Relaxed structures from a DFT study of CCC(C)CCHC(C)O adsorbed on Ru(10-11)

They can include metastable forms and reference structures, such as a clean host or a free molecule. Learned potentials proposed many of the starting structures, and made any amorphous part.

A slab (C8HORu56), relaxed in rev-vdW-DF2 with the first 28 atoms held:
66
Lattice="9.7555 0 0 -4.8777 9.4871 0 0 0 22.5" pbc="T T F"
Ru 3.493 0 6
Ru 8.371 1.355 6
Ru 3.493 2.711 6
Ru -1.385 4.066 6
Ru 3.493 5.421 6
Ru -1.385 6.777 6
Ru 3.493 8.132 6
Ru 0.866 0 6.343
Ru 5.743 1.355 6.343
Ru 0.866 2.711 6.343
Ru 5.744 4.066 6.343
Ru 0.866 5.421 6.343
Ru 5.744 6.777 6.343
Ru 0.866 8.132 6.343
Ru 7.241 0 8.058
Ru 2.363 1.355 8.058
Ru 7.241 2.711 8.058
Ru 2.363 4.066 8.058
Ru -2.515 5.421 8.058
Ru 2.363 6.777 8.058
Ru -2.515 8.132 8.058
Ru 4.614 0 8.401
Ru -0.264 1.355 8.401
Ru 4.614 2.711 8.401
Ru -0.264 4.066 8.401
Ru 4.614 5.421 8.401
Ru -0.264 6.777 8.401
Ru 4.614 8.132 8.401
Ru 6.079 1.361 10.106
Ru 6.096 4.056 10.125
Ru 1.23 5.426 10.117
Ru 6.106 6.778 10.136
Ru -3.635 9.468 10.142
Ru 1.252 2.754 10.17
Ru 1.216 8.146 10.155
Ru 8.332 2.712 10.447
Ru -1.4 8.108 10.428
Ru 3.46 1.363 10.482
Ru 3.49 4.105 10.46
Ru -1.419 5.413 10.485
Ru 3.468 6.8 10.474
Ru 3.47 9.46 10.502
Ru 5.012 0.01 12.144
Ru 0.115 1.362 12.081
Ru 5.013 2.721 12.141
Ru 0.122 6.787 12.118
Ru 0.084 4.106 12.201
Ru 4.992 5.452 12.191
Ru 4.974 8.134 12.305
Ru -2.499 6.817 12.418
Ru 7.188 1.343 12.532
Ru 7.206 4.159 12.493
Ru 2.348 5.341 12.463
Ru 2.334 8.132 12.473
Ru -2.463 9.476 12.505
Ru 2.364 2.72 12.563
C 3.701 6.69 13.316
C -1.144 2.975 13.381
C 1.464 1.292 13.705
C 8.732 1.701 13.908
C 0.144 0.857 14.172
C 4.743 8.903 14.227
C 3.682 6.847 14.823
C 4.216 8.154 15.227
O 3.179 5.998 15.553
H 4.112 8.491 16.262

A slab (C8HORu56), relaxed in rev-vdW-DF2 with the first 28 atoms held:
66
Lattice="9.7555 0 0 -4.8777 9.4871 0 0 0 22.5" pbc="T T F"
Ru 3.493 0 6
Ru 8.371 1.355 6
Ru 3.493 2.711 6
Ru -1.385 4.066 6
Ru 3.493 5.421 6
Ru -1.385 6.777 6
Ru 3.493 8.132 6
Ru 0.866 0 6.343
Ru 5.743 1.355 6.343
Ru 0.866 2.711 6.343
Ru 5.744 4.066 6.343
Ru 0.866 5.421 6.343
Ru 5.744 6.777 6.343
Ru 0.866 8.132 6.343
Ru 7.241 0 8.058
Ru 2.363 1.355 8.058
Ru 7.241 2.711 8.058
Ru 2.363 4.066 8.058
Ru -2.515 5.421 8.058
Ru 2.363 6.777 8.058
Ru -2.515 8.132 8.058
Ru 4.614 0 8.401
Ru -0.264 1.355 8.401
Ru 4.614 2.711 8.401
Ru -0.264 4.066 8.401
Ru 4.614 5.421 8.401
Ru -0.264 6.777 8.401
Ru 4.614 8.132 8.401
Ru 6.078 1.351 10.105
Ru 1.244 2.738 10.146
Ru 1.228 5.428 10.136
Ru 6.111 6.777 10.112
Ru 1.218 8.149 10.126
Ru 6.096 4.062 10.156
Ru -3.629 9.454 10.167
Ru 3.476 4.097 10.429
Ru 8.332 0.004 10.45
Ru 3.459 1.352 10.485
Ru -1.41 2.742 10.498
Ru -1.405 5.403 10.475
Ru 3.461 6.789 10.485
Ru -1.388 8.102 10.462
Ru 0.115 1.361 12.082
Ru 5.016 2.705 12.142
Ru 5 5.418 12.121
Ru 0.13 9.482 12.14
Ru 0.116 6.757 12.191
Ru 4.965 8.101 12.2
Ru 0.099 4.073 12.305
Ru 2.382 5.388 12.415
Ru 7.188 1.375 12.537
Ru 2.42 2.729 12.51
Ru 7.215 4.073 12.47
Ru -2.532 6.86 12.461
Ru 2.331 8.05 12.495
Ru -2.519 9.485 12.56
C -1.182 5.513 13.313
C 3.739 9.227 13.384
C 1.464 1.429 13.706
C 8.733 1.015 13.907
C 0.143 1.863 14.173
C -0.138 3.304 14.226
C -1.203 5.358 14.819
C -0.673 4.051 15.224
O -1.702 6.21 15.547
H -0.782 3.712 16.259

A slab (C8HORu56), relaxed in rev-vdW-DF2 with the first 28 atoms held:
66
Lattice="9.7555 0 0 -4.8777 9.4871 0 0 0 22.5" pbc="T T F"
Ru 3.493 0 6
Ru 8.371 1.355 6
Ru 3.493 2.711 6
Ru -1.385 4.066 6
Ru 3.493 5.421 6
Ru -1.385 6.777 6
Ru 3.493 8.132 6
Ru 0.866 0 6.343
Ru 5.743 1.355 6.343
Ru 0.866 2.711 6.343
Ru 5.744 4.066 6.343
Ru 0.866 5.421 6.343
Ru 5.744 6.777 6.343
Ru 0.866 8.132 6.343
Ru 7.241 0 8.058
Ru 2.363 1.355 8.058
Ru 7.241 2.711 8.058
Ru 2.363 4.066 8.058
Ru -2.515 5.421 8.058
Ru 2.363 6.777 8.058
Ru -2.515 8.132 8.058
Ru 4.614 0 8.401
Ru -0.264 1.355 8.401
Ru 4.614 2.711 8.401
Ru -0.264 4.066 8.401
Ru 4.614 5.421 8.401
Ru -0.264 6.777 8.401
Ru 4.614 8.132 8.401
Ru 6.092 1.356 10.116
Ru 6.073 4.074 10.115
Ru 1.237 5.441 10.147
Ru 6.104 6.782 10.125
Ru 1.254 8.157 10.099
Ru -3.644 9.479 10.127
Ru 1.227 2.695 10.162
Ru 8.357 0.013 10.492
Ru 3.463 1.358 10.49
Ru 8.336 2.711 10.471
Ru 3.45 4.07 10.47
Ru -1.43 5.422 10.465
Ru 3.489 6.791 10.46
Ru -1.405 8.131 10.48
Ru 5.004 0.01 12.125
Ru 0.083 4.072 12.144
Ru 5.03 8.098 12.136
Ru 0.121 1.309 12.212
Ru 5.032 2.737 12.167
Ru 5.028 5.399 12.204
Ru 0.121 6.867 12.16
Ru 2.335 8.116 12.415
Ru -2.552 9.473 12.429
Ru 7.221 1.268 12.491
Ru 2.397 2.684 12.53
Ru 2.362 5.447 12.538
Ru 7.21 4.054 12.564
Ru -2.475 6.768 12.55
C 3.806 4.112 13.329
C -1.117 2.28 13.498
C -0.861 5.806 13.469
C -1.117 3.561 13.976
C 1.259 4.493 14.067
C -0.206 4.682 14.145
C 1.975 3.426 14.685
C 3.466 3.595 14.698
H 1.52 2.783 15.447
O 4.228 3.228 15.578

A slab (C8HORu56), relaxed in rev-vdW-DF2 with the first 28 atoms held:
66
Lattice="9.7555 0 0 -4.8777 9.4871 0 0 0 22.5" pbc="T T F"
Ru 3.493 0 6
Ru 8.371 1.355 6
Ru 3.493 2.711 6
Ru -1.385 4.066 6
Ru 3.493 5.421 6
Ru -1.385 6.777 6
Ru 3.493 8.132 6
Ru 0.866 0 6.343
Ru 5.743 1.355 6.343
Ru 0.866 2.711 6.343
Ru 5.744 4.066 6.343
Ru 0.866 5.421 6.343
Ru 5.744 6.777 6.343
Ru 0.866 8.132 6.343
Ru 7.241 0 8.058
Ru 2.363 1.355 8.058
Ru 7.241 2.711 8.058
Ru 2.363 4.066 8.058
Ru -2.515 5.421 8.058
Ru 2.363 6.777 8.058
Ru -2.515 8.132 8.058
Ru 4.614 0 8.401
Ru -0.264 1.355 8.401
Ru 4.614 2.711 8.401
Ru -0.264 4.066 8.401
Ru 4.614 5.421 8.401
Ru -0.264 6.777 8.401
Ru 4.614 8.132 8.401
Ru 6.084 1.371 10.149
Ru 1.218 2.697 10.136
Ru 6.075 4.067 10.132
Ru 1.237 5.439 10.141
Ru 6.107 6.785 10.119
Ru 1.247 8.154 10.107
Ru -3.645 9.479 10.12
Ru 3.489 6.789 10.443
Ru 8.353 0.01 10.489
Ru 3.467 1.362 10.503
Ru 8.33 2.711 10.476
Ru 3.466 4.054 10.478
Ru -1.434 5.416 10.467
Ru -1.404 8.129 10.477
Ru 0.093 4.074 12.136
Ru 5.027 8.091 12.126
Ru 0.129 9.482 12.124
Ru 0.129 1.306 12.196
Ru 5.053 5.425 12.201
Ru 0.102 6.856 12.164
Ru 5.045 2.685 12.274
Ru 2.333 8.101 12.409
Ru -2.556 9.464 12.417
Ru 7.248 1.234 12.505
Ru 2.36 2.665 12.482
Ru 2.341 5.485 12.53
Ru -2.48 6.769 12.545
Ru 7.249 4.057 12.592
C 3.779 4.267 13.245
C -1.11 2.225 13.527
C -0.851 5.72 13.452
C -1.082 3.508 13.991
C 1.314 4.449 14.077
C -0.157 4.621 14.156
C 3.49 3.338 14.324
O 4.407 2.483 14.62
C 2.06 3.353 14.654
H 1.642 2.669 15.399

A slab (C8HORu56), relaxed in rev-vdW-DF2 with the first 28 atoms held:
66
Lattice="9.7555 0 0 -4.8777 9.4871 0 0 0 22.5" pbc="T T F"
Ru 3.493 0 6
Ru 8.371 1.355 6
Ru 3.493 2.711 6
Ru -1.385 4.066 6
Ru 3.493 5.421 6
Ru -1.385 6.777 6
Ru 3.493 8.132 6
Ru 0.866 0 6.343
Ru 5.743 1.355 6.343
Ru 0.866 2.711 6.343
Ru 5.744 4.066 6.343
Ru 0.866 5.421 6.343
Ru 5.744 6.777 6.343
Ru 0.866 8.132 6.343
Ru 7.241 0 8.058
Ru 2.363 1.355 8.058
Ru 7.241 2.711 8.058
Ru 2.363 4.066 8.058
Ru -2.515 5.421 8.058
Ru 2.363 6.777 8.058
Ru -2.515 8.132 8.058
Ru 4.614 0 8.401
Ru -0.264 1.355 8.401
Ru 4.614 2.711 8.401
Ru -0.264 4.066 8.401
Ru 4.614 5.421 8.401
Ru -0.264 6.777 8.401
Ru 4.614 8.132 8.401
Ru 6.119 1.339 10.133
Ru 1.227 2.713 10.115
Ru 6.104 4.09 10.12
Ru 6.108 6.788 10.109
Ru 1.22 8.138 10.126
Ru 1.214 0.013 10.16
Ru 1.205 5.418 10.16
Ru 3.471 1.341 10.506
Ru -1.394 2.714 10.461
Ru 3.446 4.064 10.457
Ru -1.397 5.444 10.461
Ru 3.473 6.773 10.489
Ru -1.401 8.142 10.526
Ru 3.466 9.471 10.458
Ru 0.179 1.378 12.14
Ru 5.015 2.722 12.085
Ru 4.99 8.151 12.138
Ru 0.108 4.091 12.209
Ru 4.982 5.467 12.183
Ru 0.08 6.741 12.238
Ru 5.008 0.003 12.259
Ru 7.26 4.016 12.429
Ru 2.326 8.091 12.416
Ru -2.558 9.47 12.442
Ru 7.329 1.333 12.456
Ru 2.353 5.525 12.509
Ru -2.55 6.78 12.473
Ru 2.379 2.703 12.585
C 3.7 4.391 13.41
C -1.248 5.373 13.405
C 5.681 1.371 13.605
C 4.001 3.148 13.942
C 5.373 2.67 14.203
C 6.517 3.636 14.321
C -1.45 5.207 14.921
C 7.183 4.286 15.303
O -0.748 5.78 15.74
H 6.985 4.174 16.375
